Relaxed surfaces of Zr7N8 (Cmcm)

Miller indices refer to the conventional cell with roughly a = 3.2 Å, b = 10.7 Å, c = 21.6 Å. A slab's termination, or an adsorbate's site, needn't be the most stable one. Unless it was free, the lattice is the bulk crystal's, which may come from another functional.

A (001) slab (32 N and 28 Zr atoms), relaxed in r2SCAN:
60
Lattice="3.1674 0 0 0 10.6572 0 0 0 36.6518" pbc="T T F"
N 1.584 10.036 7.533
Zr 0 0.539 8.084
N 1.584 2.081 8.788
N 0 7.368 8.93
Zr 1.584 8.646 9.082
Zr 0 3.408 9.578
N 0 10.223 10.027
N 1.584 4.816 10.197
Zr 0 6.33 10.683
Zr 1.584 0.969 10.892
N 0 2.487 11.474
N 1.584 7.771 11.476
Zr 0 9.232 12.139
Zr 1.584 3.912 12.317
N 0 5.388 12.891
N 1.584 10.632 12.955
Zr 0 1.481 13.565
Zr 1.584 6.788 13.597
N 0 8.24 14.299
N 1.584 2.863 14.414
Zr 0 4.371 15.038
Zr 1.584 9.682 15.021
N 0 0.488 15.655
N 1.584 5.817 15.721
Zr 1.584 1.85 16.51
Zr 0 7.144 16.542
N 0 3.377 17.005
N 1.584 8.701 16.964
N 1.584 0.721 18.313
Zr 1.584 4.497 18.334
N 0 6.049 18.338
Zr 0 9.826 18.318
N 1.584 8.706 19.647
N 0 3.373 19.688
Zr 1.584 1.816 20.11
Zr 0 7.179 20.142
N 0 0.488 20.931
N 1.584 5.816 20.997
Zr 0 4.354 21.63
Zr 1.584 9.7 21.614
N 0 8.191 22.238
N 1.584 2.911 22.353
Zr 0 1.459 23.055
Zr 1.584 6.809 23.086
N 0 5.303 23.697
N 1.584 0.059 23.76
Zr 0 9.24 24.334
Zr 1.584 3.903 24.513
N 0 2.442 25.176
N 1.584 7.816 25.178
Zr 0 6.298 25.76
Zr 1.584 1.002 25.969
N 0 10.145 26.455
N 1.584 4.895 26.625
Zr 1.584 8.737 27.074
Zr 0 3.318 27.57
N 1.584 2.039 27.722
N 0 7.409 27.864
Zr 1.584 5.868 28.568
N 0 4.707 29.119

A (001) slab (16 N and 14 Zr atoms), relaxed in r2SCAN with the first 16 atoms held:
30
Lattice="3.1674 0 0 1.5837 5.3286 0 0 0 35.3113" pbc="T T F"
Zr 1.584 3.861 12.241
N 1.584 0 12.913
Zr 3.167 1.467 13.585
N 1.584 2.878 14.37
Zr 3.167 4.348 15.034
N 3.167 0.474 15.686
Zr 1.584 1.824 16.524
N 3.167 3.363 16.985
N 1.584 0.712 18.326
Zr 1.584 4.486 18.326
N 3.167 3.363 19.666
Zr 1.584 1.824 20.128
N 3.167 0.474 20.966
Zr 3.167 4.348 21.618
N 1.584 2.878 22.281
Zr 3.167 1.467 23.066
N 3.167 4.554 7.593
Zr 3.167 0.432 8.072
N 1.584 1.915 8.803
Zr 3.167 3.374 9.301
N 1.583 4.846 10.052
Zr 1.584 0.966 10.889
N 3.167 2.45 11.473
N 1.583 0.028 23.757
Zr 1.585 3.876 24.378
N 3.169 2.424 25.215
Zr 1.585 0.956 25.97
N 1.584 4.838 26.457
Zr 3.168 3.334 27.185
N 1.585 2.143 27.68

A (130) slab (80 N and 70 Zr atoms), relaxed in r2SCAN:
150
Lattice="7.1391 0 0 0 21.6518 0 0 0 28.2373" pbc="T T F"
N 4.404 16.239 7.642
Zr 2.253 16.239 8.083
N 0.397 14.892 8.277
N 0.397 17.585 8.277
Zr 5.327 14.498 8.364
Zr 5.327 17.98 8.364
N 3.273 13.593 8.612
N 3.273 18.884 8.612
Zr 1.145 13.045 8.841
Zr 1.145 19.432 8.841
N 6.129 12.266 8.918
N 6.129 20.212 8.918
N 1.865 10.857 9.322
Zr 4.017 11.575 9.272
Zr 4.017 20.903 9.272
N 1.865 21.621 9.322
Zr 6.873 0.625 9.655
N 4.783 1.446 9.72
N 4.783 9.38 9.72
Zr 6.873 10.201 9.655
N 2.368 16.239 10.05
Zr 2.607 2.073 10.118
Zr 2.607 8.752 10.118
Zr 0.097 16.239 10.145
N 0.446 2.634 10.204
N 0.446 8.192 10.204
N 5.408 14.907 10.453
N 5.408 17.571 10.453
Zr 5.548 3.49 10.567
Zr 5.548 7.336 10.567
N 3.307 3.971 10.748
N 3.307 6.855 10.748
Zr 3.262 14.382 10.713
Zr 3.262 18.096 10.713
N 1.153 13.596 10.886
N 1.153 18.882 10.886
N 6.454 5.413 11.034
Zr 6.156 12.921 11.15
Zr 6.156 19.556 11.15
Zr 1.511 5.413 11.234
N 4.015 12.321 11.311
N 4.015 20.157 11.311
Zr 1.938 11.51 11.575
Zr 1.938 20.968 11.575
N 6.915 0.003 11.712
N 6.915 10.822 11.712
Zr 4.722 0.629 11.915
Zr 4.722 10.197 11.915
N 2.632 1.458 12.173
N 2.632 9.368 12.173
N 0.251 16.239 12.33
Zr 0.508 2.094 12.389
Zr 0.508 8.732 12.389
Zr 5.164 16.239 12.473
N 5.519 2.797 12.55
N 5.519 8.029 12.55
Zr 3.441 3.596 12.883
Zr 3.441 7.229 12.883
N 3.321 14.909 12.902
N 3.321 17.569 12.902
N 1.243 4.091 13.015
N 1.243 6.735 13.015
Zr 1.119 14.433 13.008
Zr 1.119 18.044 13.008
N 6.196 13.6 13.275
N 6.196 18.877 13.275
Zr 6.474 5.413 13.45
Zr 4.064 12.911 13.492
Zr 4.064 19.566 13.492
N 4.285 5.413 13.573
N 1.895 12.299 13.68
N 1.895 20.179 13.68
Zr 6.937 11.497 13.933
Zr 6.937 20.981 13.933
N 4.792 0 14.119
N 4.792 10.826 14.119
Zr 2.648 0.671 14.304
Zr 2.648 10.155 14.304
N 0.55 1.473 14.558
N 0.55 9.353 14.558
Zr 5.521 2.086 14.746
Zr 5.521 8.74 14.746
N 5.3 16.239 14.664
Zr 3.11 16.239 14.788
N 3.389 2.775 14.962
N 3.389 8.051 14.962
Zr 1.327 3.607 15.23
Zr 1.327 7.219 15.23
N 1.203 14.917 15.222
N 1.203 17.561 15.222
N 6.264 4.083 15.335
N 6.264 6.743 15.335
Zr 6.144 14.422 15.354
Zr 6.144 18.055 15.354
N 4.065 13.623 15.687
N 4.065 18.855 15.687
Zr 4.421 5.413 15.764
Zr 1.938 12.92 15.848
Zr 1.938 19.558 15.848
N 2.195 5.413 15.908
N 6.953 12.284 16.064
N 6.953 20.194 16.064
Zr 4.863 11.454 16.322
Zr 4.863 21.023 16.322
N 2.67 10.829 16.525
N 2.67 21.648 16.525
Zr 0.508 0.684 16.662
Zr 0.508 10.142 16.662
N 5.57 1.495 16.927
N 5.57 9.331 16.927
Zr 0.935 16.239 17.003
Zr 3.428 2.096 17.088
Zr 3.428 8.73 17.088
N 3.131 16.239 17.203
N 1.292 2.77 17.351
N 1.292 8.056 17.351
Zr 6.323 3.556 17.525
Zr 6.323 7.27 17.525
N 6.278 14.796 17.489
N 6.278 17.681 17.489
Zr 4.036 14.316 17.67
Zr 4.036 18.161 17.67
N 4.177 4.081 17.784
N 4.177 6.745 17.784
N 2 13.46 18.033
N 2 19.018 18.033
Zr 2.349 5.413 18.092
Zr 6.977 12.899 18.12
Zr 6.977 19.578 18.12
N 0.077 5.413 18.188
N 4.802 12.272 18.517
N 4.802 20.205 18.517
Zr 2.712 11.451 18.582
Zr 2.712 21.027 18.582
N 0.58 0.031 18.915
N 0.58 10.795 18.915
Zr 5.568 0.749 18.965
Zr 5.568 10.077 18.965
N 3.456 1.44 19.319
N 3.456 9.386 19.319
Zr 1.3 2.219 19.396
Zr 1.3 8.607 19.396
N 6.312 2.767 19.625
N 6.312 8.059 19.625
Zr 4.258 3.672 19.873
Zr 4.258 7.154 19.873
N 2.048 4.067 19.96
N 2.048 6.759 19.96
Zr 0.193 5.413 20.155
N 5.181 5.413 20.595
